Relaxed structures from a DFT study of these cases:
- bis(ethylcyclopentadienyl)ruthenium adsorbed on a full inhibitor layer of dichlorodimethylsilane (bound by SiMe2Cl2 → SiC2H6Cl* + Cl*; 1.7 per nm²) on bare TiN(100)
- the reaction [Cl]* + Ru(EtCp)2 → EtCp* + [Cl]Ru(EtCp) (Ru(EtCp)2 = bis(ethylcyclopentadienyl)ruthenium) at a full inhibitor layer of dichlorodimethylsilane (bound by SiMe2Cl2 → SiC2H6Cl* + Cl*; 1.7 per nm²) on bare TiN(100)
- bis(ethylcyclopentadienyl)ruthenium adsorbed on a full inhibitor layer of dichlorodimethylsilane (bound by SiMe2Cl2 → SiC2H6Cl* + Cl*; 1.7 per nm²), less one molecule per cell, on bare TiN(100)
- the reaction Ru(EtCp)2 → C14H17Ru* + H* (by C-H scission, on the surface's metal atoms; Ru(EtCp)2 = bis(ethylcyclopentadienyl)ruthenium) at a full inhibitor layer of dichlorodimethylsilane (bound by SiMe2Cl2 → SiC2H6Cl* + Cl*; 1.7 per nm²), less one molecule per cell, on bare TiN(100)
- the reaction [Cl]* + Ru(EtCp)2 → EtCp* + [Cl]Ru(EtCp) (Ru(EtCp)2 = bis(ethylcyclopentadienyl)ruthenium) at a full inhibitor layer of dichlorodimethylsilane (bound by SiMe2Cl2 → SiC2H6Cl* + Cl*; 1.7 per nm²), less one molecule per cell, on bare TiN(100)

They can include metastable forms and reference structures, such as a clean host or a free molecule. Learned potentials proposed many of the starting structures, and made any amorphous part.

A slab (C20Cl6H36N80RuSi3Ti80), relaxed in r2SCAN+rVV10 with the first 80 atoms held:
226
Lattice="13.3585 0 0 0 13.3585 0 0 0 30" pbc="T T F"
N 0 0 6
N 6.679 0 6
Ti 4.676 0.668 6
Ti 11.355 0.668 6
N 2.672 1.336 6
N 9.351 1.336 6
Ti 0.668 2.004 6
Ti 7.347 2.004 6
N 5.343 2.672 6
N 12.023 2.672 6
Ti 3.34 3.34 6
Ti 10.019 3.34 6
N 1.336 4.008 6
N 8.015 4.008 6
Ti 6.011 4.676 6
Ti 12.691 4.676 6
N 4.008 5.343 6
N 10.687 5.343 6
Ti 2.004 6.011 6
Ti 8.683 6.011 6
N 0 6.679 6
N 6.679 6.679 6
Ti 4.676 7.347 6
Ti 11.355 7.347 6
N 2.672 8.015 6
N 9.351 8.015 6
Ti 0.668 8.683 6
Ti 7.347 8.683 6
N 5.343 9.351 6
N 12.023 9.351 6
Ti 3.34 10.019 6
Ti 10.019 10.019 6
N 1.336 10.687 6
N 8.015 10.687 6
Ti 6.011 11.355 6
Ti 12.691 11.355 6
N 4.008 12.023 6
N 10.687 12.023 6
Ti 2.004 12.691 6
Ti 8.683 12.691 6
Ti 0 0 8.112
Ti 6.679 0 8.112
N 4.676 0.668 8.112
N 11.355 0.668 8.112
Ti 2.672 1.336 8.112
Ti 9.351 1.336 8.112
N 0.668 2.004 8.112
N 7.347 2.004 8.112
Ti 5.343 2.672 8.112
Ti 12.023 2.672 8.112
N 3.34 3.34 8.112
N 10.019 3.34 8.112
Ti 1.336 4.008 8.112
Ti 8.015 4.008 8.112
N 6.011 4.676 8.112
N 12.691 4.676 8.112
Ti 4.008 5.343 8.112
Ti 10.687 5.343 8.112
N 2.004 6.011 8.112
N 8.683 6.011 8.112
Ti 0 6.679 8.112
Ti 6.679 6.679 8.112
N 4.676 7.347 8.112
N 11.355 7.347 8.112
Ti 2.672 8.015 8.112
Ti 9.351 8.015 8.112
N 0.668 8.683 8.112
N 7.347 8.683 8.112
Ti 5.343 9.351 8.112
Ti 12.023 9.351 8.112
N 3.34 10.019 8.112
N 10.019 10.019 8.112
Ti 1.336 10.687 8.112
Ti 8.015 10.687 8.112
N 6.011 11.355 8.112
N 12.691 11.355 8.112
Ti 4.008 12.023 8.112
Ti 10.687 12.023 8.112
N 2.004 12.691 8.112
N 8.683 12.691 8.112
N 0 0.001 10.236
Ti 4.674 0.658 10.221
Ti 11.347 0.681 10.211
N 2.667 1.341 10.237
N 9.346 1.331 10.242
Ti 0.645 2.014 10.212
Ti 7.341 2.007 10.242
N 5.338 2.671 10.233
Ti 3.347 3.349 10.204
Ti 10.035 3.326 10.209
N 1.341 4.003 10.24
N 8.021 4.016 10.234
Ti 6.001 4.672 10.228
Ti 12.698 4.67 10.227
N 4.008 5.341 10.24
N 10.687 5.342 10.235
Ti 2.009 6.01 10.238
Ti 8.688 6.028 10.204
N 6.679 6.683 10.239
N 13.355 6.677 10.24
Ti 4.656 7.335 10.24
Ti 11.346 7.358 10.215
N 2.667 8.022 10.233
Ti 0.673 8.667 10.178
Ti 7.377 8.687 10.219
N 5.349 9.348 10.236
N 12.032 9.347 10.243
Ti 3.336 10.032 10.21
Ti 10.015 10.008 10.231
N 1.328 10.681 10.242
N 8.013 10.693 10.241
Ti 5.997 11.363 10.213
Ti 12.67 11.354 10.237
N 10.68 12.026 10.245
Ti 2.023 12.682 10.207
Ti 8.696 12.682 10.175
N 6.689 13.353 10.238
N 12.02 2.672 10.257
N 9.354 8.013 10.259
N 4.008 12.021 10.256
Ti 6.59 0.009 12.222
Ti 13.333 0.028 12.223
Ti 2.649 1.225 12.219
Ti 9.366 1.425 12.237
Ti 5.438 2.657 12.238
Ti 1.258 4.013 12.231
Ti 8.007 4.038 12.241
Ti 10.686 5.328 12.229
Ti 6.685 6.701 12.236
Ti 2.748 8.004 12.239
Ti 5.327 9.36 12.222
Ti 11.943 9.361 12.238
Ti 7.998 10.589 12.247
Ti 1.35 10.787 12.231
N 4.677 0.675 12.339
N 11.342 0.665 12.316
N 0.679 1.996 12.346
N 9.996 3.348 12.325
Ti 4.038 5.431 12.29
N 2.003 6.008 12.345
N 8.685 6.008 12.326
Ti 13.332 6.595 12.279
N 11.369 7.337 12.305
N 3.331 10.013 12.331
N 10.021 10.029 12.332
N 6.024 11.347 12.331
Ti 10.793 12.009 12.29
N 1.984 12.693 12.347
N 7.355 2.002 12.388
Ti 12.025 2.667 12.431
N 6.018 4.68 12.362
N 12.688 4.67 12.353
N 4.686 7.365 12.39
Ti 9.376 7.981 12.418
N 7.343 8.683 12.363
N 12.704 11.354 12.38
Ti 4.029 11.994 12.415
N 3.331 3.309 12.698
N 0.668 8.699 12.754
N 8.659 12.702 12.752
Si 3.495 3.312 14.421
H 7.544 4.424 14.514
Si 0.781 8.524 14.473
Si 8.713 12.533 14.472
H 5.956 2.662 14.582
H 3.272 7.934 14.579
H 7.913 10.128 14.658
Cl 11.854 2.65 14.813
Cl 9.602 8.055 14.791
Cl 4.002 12.048 14.834
Cl 0.007 6.591 14.937
Cl 10.732 12.064 14.949
H 4.855 1.33 15.048
H 9.099 3.675 15.044
Cl 3.883 5.322 14.959
C 4.999 2.414 15.063
H 1.078 3.309 15.107
H 8.884 5.427 15.085
C 2.528 8.538 15.115
C 7.721 11.104 15.128
H 6.648 11.318 15.101
H 9.153 1.501 15.173
H 1.805 1.717 15.237
C 8.378 4.471 15.237
H 2.906 9.564 15.162
H 12.011 9.553 15.213
H 7.413 1.135 15.267
H 13.356 10.716 15.302
C 8.414 0.733 15.428
C 2.002 2.786 15.371
H 7.319 7.07 15.43
C 13.073 9.671 15.454
H 5.119 2.739 16.102
H 2.515 8.119 16.126
C 6.699 6.732 16.25
H 8.02 10.948 16.169
H 2.186 2.958 16.436
H 8.534 0.524 16.495
H 5.301 8.46 16.543
H 13.185 9.44 16.517
C 7.794 4.371 16.64
H 7.269 3.416 16.755
H 10.226 6.087 16.831
C 5.641 7.482 16.853
C 6.845 5.494 16.96
H 8.616 4.345 17.36
H 11.611 5.222 17.511
H 11.539 6.984 17.567
H 9.646 8.587 17.617
C 10.943 6.073 17.653
C 5.123 6.713 17.942
C 5.866 5.493 18.007
Ru 7.211 7.175 18.321
C 9.067 8.297 18.482
H 4.313 6.997 18.596
H 5.714 4.696 18.721
H 7.656 10.021 18.746
C 10.239 6.003 19.001
H 9.763 5.024 19.13
C 8.006 9.052 19.07
C 9.209 7.07 19.21
H 10.982 6.074 19.805
C 8.218 7.078 20.244
C 7.479 8.297 20.163
H 6.668 8.595 20.809
H 8.065 6.29 20.968

A slab (C13Cl5H27N80Si3Ti80), relaxed in r2SCAN+rVV10 with the first 80 atoms held:
208
Lattice="13.3585 0 0 0 13.3585 0 0 0 30" pbc="T T F"
N 0 0 6
N 6.679 0 6
Ti 4.676 0.668 6
Ti 11.355 0.668 6
N 2.672 1.336 6
N 9.351 1.336 6
Ti 0.668 2.004 6
Ti 7.347 2.004 6
N 5.343 2.672 6
N 12.023 2.672 6
Ti 3.34 3.34 6
Ti 10.019 3.34 6
N 1.336 4.008 6
N 8.015 4.008 6
Ti 6.011 4.676 6
Ti 12.691 4.676 6
N 4.008 5.343 6
N 10.687 5.343 6
Ti 2.004 6.011 6
Ti 8.683 6.011 6
N 0 6.679 6
N 6.679 6.679 6
Ti 4.676 7.347 6
Ti 11.355 7.347 6
N 2.672 8.015 6
N 9.351 8.015 6
Ti 0.668 8.683 6
Ti 7.347 8.683 6
N 5.343 9.351 6
N 12.023 9.351 6
Ti 3.34 10.019 6
Ti 10.019 10.019 6
N 1.336 10.687 6
N 8.015 10.687 6
Ti 6.011 11.355 6
Ti 12.691 11.355 6
N 4.008 12.023 6
N 10.687 12.023 6
Ti 2.004 12.691 6
Ti 8.683 12.691 6
Ti 0 0 8.112
Ti 6.679 0 8.112
N 4.676 0.668 8.112
N 11.355 0.668 8.112
Ti 2.672 1.336 8.112
Ti 9.351 1.336 8.112
N 0.668 2.004 8.112
N 7.347 2.004 8.112
Ti 5.343 2.672 8.112
Ti 12.023 2.672 8.112
N 3.34 3.34 8.112
N 10.019 3.34 8.112
Ti 1.336 4.008 8.112
Ti 8.015 4.008 8.112
N 6.011 4.676 8.112
N 12.691 4.676 8.112
Ti 4.008 5.343 8.112
Ti 10.687 5.343 8.112
N 2.004 6.011 8.112
N 8.683 6.011 8.112
Ti 0 6.679 8.112
Ti 6.679 6.679 8.112
N 4.676 7.347 8.112
N 11.355 7.347 8.112
Ti 2.672 8.015 8.112
Ti 9.351 8.015 8.112
N 0.668 8.683 8.112
N 7.347 8.683 8.112
Ti 5.343 9.351 8.112
Ti 12.023 9.351 8.112
N 3.34 10.019 8.112
N 10.019 10.019 8.112
Ti 1.336 10.687 8.112
Ti 8.015 10.687 8.112
N 6.011 11.355 8.112
N 12.691 11.355 8.112
Ti 4.008 12.023 8.112
Ti 10.687 12.023 8.112
N 2.004 12.691 8.112
N 8.683 12.691 8.112
N 0.001 0 10.234
Ti 4.672 0.657 10.226
Ti 11.345 0.676 10.215
N 2.667 1.34 10.232
N 9.346 1.335 10.241
Ti 0.646 2.013 10.21
Ti 7.34 2.013 10.239
N 5.342 2.678 10.236
Ti 3.351 3.341 10.223
Ti 10.037 3.328 10.21
N 1.344 4.003 10.238
N 8.019 4.012 10.236
Ti 6.009 4.699 10.239
Ti 12.701 4.669 10.219
N 10.682 5.345 10.232
Ti 1.999 6.018 10.238
Ti 8.651 6.012 10.202
N -0.001 6.676 10.235
Ti 4.681 7.329 10.244
Ti 11.369 7.348 10.219
N 2.675 8.02 10.235
N 9.351 8.012 10.231
Ti 0.671 8.671 10.185
Ti 7.339 8.671 10.207
N 5.344 9.349 10.239
N 12.031 9.347 10.241
Ti 3.343 10.027 10.214
Ti 10.022 10.032 10.238
N 1.332 10.682 10.24
N 8.01 10.687 10.237
Ti 5.996 11.364 10.215
Ti 12.672 11.352 10.232
N 10.683 12.031 10.238
Ti 2.027 12.685 10.213
Ti 8.695 12.688 10.185
N 6.687 13.357 10.237
N 12.02 2.671 10.255
N 4.005 5.341 10.257
N 6.677 6.682 10.257
N 4.008 12.019 10.259
Ti 6.587 0.009 12.22
Ti 13.329 0.026 12.219
Ti 2.642 1.221 12.225
Ti 9.37 1.432 12.236
Ti 5.447 2.665 12.246
Ti 1.258 4.023 12.226
Ti 8.016 4.045 12.242
Ti 10.69 5.325 12.219
Ti 2.748 8.003 12.24
Ti 9.363 7.991 12.214
Ti 5.331 9.353 12.238
Ti 11.94 9.364 12.235
Ti 8.001 10.603 12.232
Ti 1.352 10.786 12.228
N 4.679 0.675 12.345
N 11.344 0.668 12.32
N 0.676 1.997 12.33
N 10 3.35 12.333
N 12.688 4.674 12.342
Ti 4.03 5.421 12.291
N 1.997 6.013 12.336
N 8.704 6.009 12.305
Ti 13.317 6.6 12.275
N 7.355 8.705 12.319
N 3.33 10.009 12.335
N 6.029 11.347 12.334
Ti 10.79 11.999 12.283
N 7.359 2.001 12.376
Ti 12.032 2.667 12.427
N 6.018 4.682 12.387
Ti 6.689 6.706 12.446
N 11.342 7.344 12.358
N 4.675 7.356 12.39
N 10.012 10.009 12.387
N 12.706 11.351 12.374
Ti 4.032 11.987 12.419
N 1.982 12.687 12.354
N 3.333 3.307 12.65
N 0.663 8.699 12.735
N 8.665 12.702 12.731
Si 3.494 3.139 14.372
H 6.066 2.947 14.504
H 8.216 7.526 14.47
Si 0.782 8.535 14.452
Si 8.747 12.608 14.452
H 8.032 3.988 14.6
H 3.265 7.871 14.601
C 7.259 7.056 14.706
H 7.948 10.236 14.728
H 2.317 1.004 14.844
Cl 11.946 2.694 14.812
Cl 4.03 12.022 14.836
H 9.256 5.207 14.935
Cl 13.308 6.633 14.942
Cl 10.76 12.105 14.944
H 5.187 1.46 15.01
H 9.245 1.617 14.991
H 1.193 2.375 15.039
C 5.162 2.553 14.985
H 5.961 8.889 15.007
Cl 3.306 5.091 15.098
C 2.522 8.507 15.102
H 2.93 9.522 15.141
H 6.672 11.414 15.11
H 7.516 1.272 15.218
C 2.227 2.051 15.174
H 12.05 9.678 15.152
C 7.747 11.22 15.176
C 8.521 0.864 15.33
C 8.337 4.769 15.341
C 6.196 7.863 15.274
H 0.084 10.758 15.282
C 13.109 9.727 15.422
C 7.294 5.83 15.477
H 5.233 2.925 16.011
H 2.473 8.113 16.122
H 2.447 2.029 16.247
H 8.011 11.106 16.231
C 5.577 7.127 16.256
H 8.719 0.718 16.396
C 6.257 5.876 16.386
H 9.505 3.362 16.505
H 13.181 9.486 16.486
C 8.666 4.043 16.641
H 4.721 7.432 16.841
H 7.809 3.474 17.007
H 5.989 5.1 17.091
H 8.931 4.772 17.408

A molecule (C7ClH9Ru), relaxed in r2SCAN+rVV10:
18
C7ClH9Ru
Cl 0.155 -1.629 -2.956
Ru -0.003 0.217 -1.691
C -1.119 0.652 0.015
C 0.233 0.306 0.377
C 0.681 -0.828 1.237
C -0.214 -2.058 1.163
C 1.089 1.281 -0.249
C 0.279 2.21 -0.97
C -1.083 1.821 -0.811
H -2.007 0.103 0.288
H 1.703 -1.09 0.951
H 0.735 -0.468 2.273
H -0.286 -2.417 0.135
H -1.222 -1.841 1.521
H 0.189 -2.86 1.782
H 2.168 1.28 -0.207
H 0.637 3.025 -1.58
H -1.934 2.294 -1.276

A slab (C18Cl4H30N80RuSi2Ti80), relaxed in r2SCAN+rVV10 with the first 80 atoms held:
215
Lattice="13.3585 0 0 0 13.3585 0 0 0 27.5" pbc="T T F"
N 0 0 6
N 6.679 0 6
Ti 4.676 0.668 6
Ti 11.355 0.668 6
N 2.672 1.336 6
N 9.351 1.336 6
Ti 0.668 2.004 6
Ti 7.347 2.004 6
N 5.343 2.672 6
N 12.023 2.672 6
Ti 3.34 3.34 6
Ti 10.019 3.34 6
N 1.336 4.008 6
N 8.015 4.008 6
Ti 6.011 4.676 6
Ti 12.691 4.676 6
N 4.008 5.343 6
N 10.687 5.343 6
Ti 2.004 6.011 6
Ti 8.683 6.011 6
N 0 6.679 6
N 6.679 6.679 6
Ti 4.676 7.347 6
Ti 11.355 7.347 6
N 2.672 8.015 6
N 9.351 8.015 6
Ti 0.668 8.683 6
Ti 7.347 8.683 6
N 5.343 9.351 6
N 12.023 9.351 6
Ti 3.34 10.019 6
Ti 10.019 10.019 6
N 1.336 10.687 6
N 8.015 10.687 6
Ti 6.011 11.355 6
Ti 12.691 11.355 6
N 4.008 12.023 6
N 10.687 12.023 6
Ti 2.004 12.691 6
Ti 8.683 12.691 6
Ti 0 0 8.112
Ti 6.679 0 8.112
N 4.676 0.668 8.112
N 11.355 0.668 8.112
Ti 2.672 1.336 8.112
Ti 9.351 1.336 8.112
N 0.668 2.004 8.112
N 7.347 2.004 8.112
Ti 5.343 2.672 8.112
Ti 12.023 2.672 8.112
N 3.34 3.34 8.112
N 10.019 3.34 8.112
Ti 1.336 4.008 8.112
Ti 8.015 4.008 8.112
N 6.011 4.676 8.112
N 12.691 4.676 8.112
Ti 4.008 5.343 8.112
Ti 10.687 5.343 8.112
N 2.004 6.011 8.112
N 8.683 6.011 8.112
Ti 0 6.679 8.112
Ti 6.679 6.679 8.112
N 4.676 7.347 8.112
N 11.355 7.347 8.112
Ti 2.672 8.015 8.112
Ti 9.351 8.015 8.112
N 0.668 8.683 8.112
N 7.347 8.683 8.112
Ti 5.343 9.351 8.112
Ti 12.023 9.351 8.112
N 3.34 10.019 8.112
N 10.019 10.019 8.112
Ti 1.336 10.687 8.112
Ti 8.015 10.687 8.112
N 6.011 11.355 8.112
N 12.691 11.355 8.112
Ti 4.008 12.023 8.112
Ti 10.687 12.023 8.112
N 2.004 12.691 8.112
N 8.683 12.691 8.112
N 0.003 0.001 10.241
Ti 4.67 0.654 10.226
Ti 11.346 0.676 10.224
N 2.667 1.343 10.243
N 9.347 1.33 10.244
Ti 0.648 2.016 10.228
Ti 7.343 2 10.237
N 5.336 2.67 10.236
Ti 3.345 3.347 10.177
Ti 10.043 3.329 10.219
N 1.338 4.003 10.248
N 8.017 4.01 10.236
Ti 5.987 4.677 10.226
Ti 12.686 4.66 10.227
N 4.004 5.339 10.243
N 10.688 5.342 10.235
Ti 2.017 5.996 10.234
Ti 8.689 6.012 10.206
N 0.001 6.676 10.236
N 6.68 6.683 10.235
Ti 4.662 7.334 10.225
Ti 11.349 7.347 10.203
N 2.67 8.022 10.237
N 9.352 8.014 10.238
Ti 0.672 8.684 10.215
Ti 7.361 8.693 10.232
N 5.344 9.348 10.239
N 12.027 9.349 10.239
Ti 3.347 10.042 10.206
Ti 10.02 10.023 10.241
N 1.333 10.689 10.239
N 8.014 10.693 10.244
Ti 5.997 11.365 10.22
Ti 12.671 11.361 10.229
N 10.683 12.026 10.245
Ti 2.027 12.685 10.212
Ti 8.696 12.679 10.174
N 6.689 13.354 10.24
N 12.021 2.669 10.266
N 4.008 12.022 10.261
Ti 6.593 0.013 12.226
Ti 13.349 0.026 12.23
Ti 2.651 1.237 12.229
Ti 9.366 1.428 12.243
Ti 5.439 2.658 12.24
Ti 1.239 4.024 12.242
Ti 8.005 4.031 12.217
Ti 10.699 5.334 12.249
Ti 0.005 6.696 12.227
Ti 6.697 6.69 12.222
Ti 2.65 8.031 12.225
Ti 5.323 9.343 12.23
Ti 12.027 9.325 12.236
Ti 7.984 10.588 12.248
Ti 1.331 10.705 12.234
N 4.676 0.678 12.343
N 11.344 0.657 12.33
N 9.996 3.352 12.348
Ti 4.039 5.457 12.291
N 8.681 6.004 12.338
N 11.367 7.348 12.308
Ti 9.376 7.999 12.255
N 3.331 10.006 12.34
N 6.021 11.345 12.338
Ti 10.801 11.981 12.289
N 1.989 12.693 12.346
N 0.683 1.999 12.364
N 7.354 2.003 12.393
Ti 12.02 2.65 12.428
N 6.018 4.685 12.375
N 12.695 4.688 12.359
N 1.996 6.013 12.365
N 4.672 7.365 12.377
N 0.669 8.683 12.385
N 7.349 8.675 12.403
N 10.022 10.011 12.37
N 12.708 11.349 12.377
Ti 4.021 11.997 12.426
N 3.335 3.323 12.758
N 8.664 12.691 12.767
Si 3.525 3.35 14.465
Si 8.75 12.564 14.478
H 5.984 2.737 14.617
H 0.442 6.135 14.614
H 7.784 10.221 14.686
Cl 11.862 2.632 14.848
H 8.611 6.992 14.811
Cl 4.023 12.071 14.837
H 10.572 5.086 14.931
Cl 3.934 5.392 14.99
C 9.66 7.166 15.004
Cl 10.764 12.023 14.969
H 4.904 1.376 15.055
H 9.213 1.571 15.105
C 5.038 2.461 15.102
H 1.1 3.287 15.123
C 10.689 6.16 15.06
C 7.7 11.196 15.188
H 6.641 11.477 15.171
H 7.486 1.164 15.288
C 10.265 8.428 15.314
C 8.505 0.79 15.41
H 1.909 1.754 15.374
C 2.044 2.839 15.446
C 11.924 6.801 15.417
H 9.773 9.385 15.353
C 13.25 6.126 15.573
C 11.654 8.201 15.561
H 13.07 5.069 15.782
H 12.372 8.961 15.835
H 8.365 4.674 16.015
H 5.164 2.749 16.151
H 7.997 11.022 16.226
H 1.064 7.778 16.367
H 8.682 0.609 16.475
H 2.193 3.084 16.501
C 0.788 6.755 16.631
H 7.714 3.195 16.731
H 1.71 6.184 16.741
C 8.033 4.214 16.949
Ru 10.447 7.055 17.009
H 7.16 4.768 17.301
H 10.007 3.642 17.588
H 0.274 6.784 17.593
C 9.159 4.212 17.977
H 7.81 6.867 18.241
C 9.638 5.574 18.374
C 8.86 6.773 18.475
H 11.804 5.218 18.806
C 10.975 5.91 18.771
H 8.82 3.687 18.88
C 9.708 7.834 18.916
C 11.019 7.299 19.102
H 9.41 8.857 19.086
H 11.886 7.848 19.436

A slab (C18Cl4H30N80RuSi2Ti80), relaxed in r2SCAN+rVV10 with the first 80 atoms held:
215
Lattice="13.3585 0 0 0 13.3585 0 0 0 27.5" pbc="T T F"
N 0 0 6
N 6.679 0 6
Ti 4.676 0.668 6
Ti 11.355 0.668 6
N 2.672 1.336 6
N 9.351 1.336 6
Ti 0.668 2.004 6
Ti 7.347 2.004 6
N 5.343 2.672 6
N 12.023 2.672 6
Ti 3.34 3.34 6
Ti 10.019 3.34 6
N 1.336 4.008 6
N 8.015 4.008 6
Ti 6.011 4.676 6
Ti 12.691 4.676 6
N 4.008 5.343 6
N 10.687 5.343 6
Ti 2.004 6.011 6
Ti 8.683 6.011 6
N 0 6.679 6
N 6.679 6.679 6
Ti 4.676 7.347 6
Ti 11.355 7.347 6
N 2.672 8.015 6
N 9.351 8.015 6
Ti 0.668 8.683 6
Ti 7.347 8.683 6
N 5.343 9.351 6
N 12.023 9.351 6
Ti 3.34 10.019 6
Ti 10.019 10.019 6
N 1.336 10.687 6
N 8.015 10.687 6
Ti 6.011 11.355 6
Ti 12.691 11.355 6
N 4.008 12.023 6
N 10.687 12.023 6
Ti 2.004 12.691 6
Ti 8.683 12.691 6
Ti 0 0 8.112
Ti 6.679 0 8.112
N 4.676 0.668 8.112
N 11.355 0.668 8.112
Ti 2.672 1.336 8.112
Ti 9.351 1.336 8.112
N 0.668 2.004 8.112
N 7.347 2.004 8.112
Ti 5.343 2.672 8.112
Ti 12.023 2.672 8.112
N 3.34 3.34 8.112
N 10.019 3.34 8.112
Ti 1.336 4.008 8.112
Ti 8.015 4.008 8.112
N 6.011 4.676 8.112
N 12.691 4.676 8.112
Ti 4.008 5.343 8.112
Ti 10.687 5.343 8.112
N 2.004 6.011 8.112
N 8.683 6.011 8.112
Ti 0 6.679 8.112
Ti 6.679 6.679 8.112
N 4.676 7.347 8.112
N 11.355 7.347 8.112
Ti 2.672 8.015 8.112
Ti 9.351 8.015 8.112
N 0.668 8.683 8.112
N 7.347 8.683 8.112
Ti 5.343 9.351 8.112
Ti 12.023 9.351 8.112
N 3.34 10.019 8.112
N 10.019 10.019 8.112
Ti 1.336 10.687 8.112
Ti 8.015 10.687 8.112
N 6.011 11.355 8.112
N 12.691 11.355 8.112
Ti 4.008 12.023 8.112
Ti 10.687 12.023 8.112
N 2.004 12.691 8.112
N 8.683 12.691 8.112
N 0.004 0.001 10.24
Ti 4.672 0.655 10.227
Ti 11.345 0.674 10.223
N 2.668 1.343 10.242
N 9.347 1.331 10.246
Ti 0.649 2.015 10.225
Ti 7.343 2.002 10.239
N 5.337 2.671 10.237
Ti 3.347 3.346 10.173
Ti 10.044 3.332 10.222
N 1.338 4.003 10.248
N 8.017 4.01 10.238
Ti 5.987 4.678 10.228
Ti 12.684 4.66 10.226
N 4.003 5.339 10.246
N 10.688 5.342 10.232
Ti 2.015 5.997 10.235
Ti 8.69 6.008 10.21
N 0.002 6.676 10.238
N 6.681 6.683 10.238
Ti 4.662 7.332 10.226
Ti 11.351 7.343 10.197
N 2.67 8.022 10.237
N 9.352 8.015 10.236
Ti 0.673 8.684 10.214
Ti 7.357 8.694 10.23
N 5.344 9.348 10.239
N 12.027 9.349 10.235
Ti 3.348 10.041 10.207
Ti 10.019 10.028 10.238
N 1.333 10.69 10.238
N 8.013 10.693 10.244
Ti 5.998 11.365 10.221
Ti 12.672 11.363 10.228
N 10.683 12.027 10.244
Ti 2.028 12.686 10.212
Ti 8.695 12.679 10.171
N 6.69 13.354 10.242
N 12.022 2.668 10.265
N 4.009 12.022 10.262
Ti 6.595 0.012 12.229
Ti 13.35 0.025 12.229
Ti 2.652 1.238 12.229
Ti 9.366 1.427 12.244
Ti 5.438 2.659 12.243
Ti 1.242 4.025 12.24
Ti 8.006 4.033 12.222
Ti 6.699 6.691 12.228
Ti 13.355 6.697 12.233
Ti 2.649 8.029 12.225
Ti 9.375 7.999 12.237
Ti 5.322 9.343 12.23
Ti 12.025 9.328 12.227
Ti 7.986 10.586 12.249
Ti 1.331 10.707 12.232
N 4.677 0.678 12.345
N 11.344 0.656 12.326
N 12.697 4.682 12.349
Ti 10.701 5.334 12.257
Ti 4.037 5.457 12.295
N 11.365 7.354 12.291
N 3.33 10.006 12.341
N 6.023 11.345 12.339
Ti 10.801 11.982 12.289
N 1.991 12.693 12.348
N 0.685 1.999 12.359
N 7.355 2.004 12.395
Ti 12.022 2.646 12.425
N 9.998 3.35 12.355
N 6.017 4.686 12.378
N 1.991 6.014 12.372
N 8.684 6.012 12.359
N 4.672 7.364 12.38
N 0.666 8.684 12.373
N 7.35 8.675 12.401
N 10.023 10.007 12.377
N 12.708 11.35 12.376
Ti 4.022 11.996 12.427
N 3.332 3.323 12.765
N 8.666 12.691 12.777
Si 3.518 3.347 14.472
Si 8.758 12.545 14.486
H 5.984 2.748 14.616
H 10.467 4.935 14.716
H 7.972 10.156 14.712
Cl 11.898 2.591 14.843
Cl 4.036 12.061 14.84
C 10.87 5.927 14.914
H 0.774 8.631 14.924
Cl 3.883 5.394 15.005
H 9.064 7.266 15.039
Cl 10.782 12.033 14.97
H 4.909 1.386 15.062
H 9.169 1.554 15.12
C 5.04 2.472 15.106
H 13.048 5.468 15.143
C 10.138 7.147 15.122
H 6.69 11.325 15.116
H 1.101 3.269 15.166
C 12.256 6.204 15.174
C 7.765 11.129 15.182
H 7.453 1.114 15.312
C 8.479 0.76 15.431
H 1.907 1.726 15.352
C 2.049 2.808 15.456
C 12.391 7.587 15.536
C 11.076 8.165 15.496
H 10.829 9.192 15.724
C 0.318 8.285 15.861
H 8.435 4.793 16.036
H 5.168 2.762 16.153
H 8.03 11.006 16.236
H 1.011 7.55 16.282
H 12.888 10.245 16.367
H 8.663 0.583 16.494
H 2.22 3.018 16.516
H 7.65 3.301 16.577
C 0.162 9.47 16.805
C 8.159 4.205 16.915
Ru 11.086 6.527 16.961
H 1.131 9.921 17.02
H 10.063 3.218 17.136
H 7.442 4.791 17.494
C 9.393 3.844 17.734
H 13.062 9.155 17.746
H 12.262 4.226 18.237
C 10.173 5.021 18.232
C 11.591 5.046 18.448
H 8.641 6.632 18.537
H 9.088 3.239 18.597
C 9.671 6.313 18.599
C 11.957 6.338 18.942
C 10.766 7.123 19.033
H 12.955 6.665 19.191
H 10.705 8.148 19.364
